Relaxed structures: RuAl(110) on YAlO3(100) (orthorhombic perovskite structure)

The metal film is strained to fit the substrate, and the learned potential PET-MAD placed it. DFT then relaxed the substrate's upper half and the film's two nearest planes, with the rest of the film rigid.

The substrate's slab alone (8 Al, 24 O and 8 Y atoms), relaxed in r2SCAN+rVV10:
40
Lattice="0 5.1685 0 -7.3621 0 0 0 0 28.9054" pbc="T T F"
O -7.245 1.645 5.5
O -3.8 1.644 5.5
Y -1.841 2.442 6.146
O -5.522 4.74 6.19
O -1.841 0.217 6.425
Al -7.26 0.127 6.499
Al -3.785 0.127 6.499
Y -5.522 2.555 6.552
O -3.39 3.669 7.439
O -0.292 3.669 7.439
O -7.042 1.036 8.054
O -4.002 1.036 8.054
Y -1.841 5.053 8.748
O -5.522 3.032 8.93
Al -7.33 2.597 9.038
Al -3.714 2.597 9.038
O -1.841 2.171 9.087
Y -5.522 0.053 9.427
O -3.358 4.101 10.169
O -0.323 4.101 10.169
O -7.044 1.522 10.659
O -4 1.522 10.659
Y -1.841 2.634 11.377
O -5.522 4.752 11.712
Al -3.65 0.01 11.772
Al -0.031 0.01 11.772
O -1.841 0.443 11.88
Y -5.522 2.468 12.069
O -3.361 3.617 12.753
O -0.321 3.617 12.753
O -7.068 1.079 13.378
O -3.975 1.079 13.378
Al -3.577 2.709 14.31
Al -0.104 2.709 14.31
Y -1.841 5.138 14.257
O -5.522 2.803 14.386
O -1.841 2.153 14.617
Y -5.522 5.025 14.677
O -3.562 4.223 15.312
O -0.12 4.223 15.312

The strained film alone (12 Al and 12 Ru atoms), relaxed in r2SCAN+rVV10:
24
Lattice="0 5.1685 0 -7.3621 0 0 0 0 28.9054" pbc="T T F"
Al -6.44 0.155 17.605
Ru -1.532 1.016 17.588
Al -3.986 1.878 17.605
Ru -6.44 2.739 17.588
Al -1.532 3.6 17.605
Ru -3.986 4.462 17.588
Al -2.759 0.154 19.675
Ru -5.213 1.016 19.681
Al -0.305 1.877 19.675
Ru -2.759 2.738 19.681
Al -5.213 3.6 19.675
Ru -0.305 4.461 19.681
Al -6.44 0.154 21.755
Ru -1.532 1.016 21.755
Al -3.986 1.877 21.755
Ru -6.44 2.739 21.755
Al -1.532 3.6 21.755
Ru -3.986 4.461 21.755
Al -2.759 0.154 23.86
Ru -5.213 1.016 23.86
Al -0.305 1.877 23.86
Ru -2.759 2.739 23.86
Al -5.213 3.6 23.86
Ru -0.305 4.461 23.86
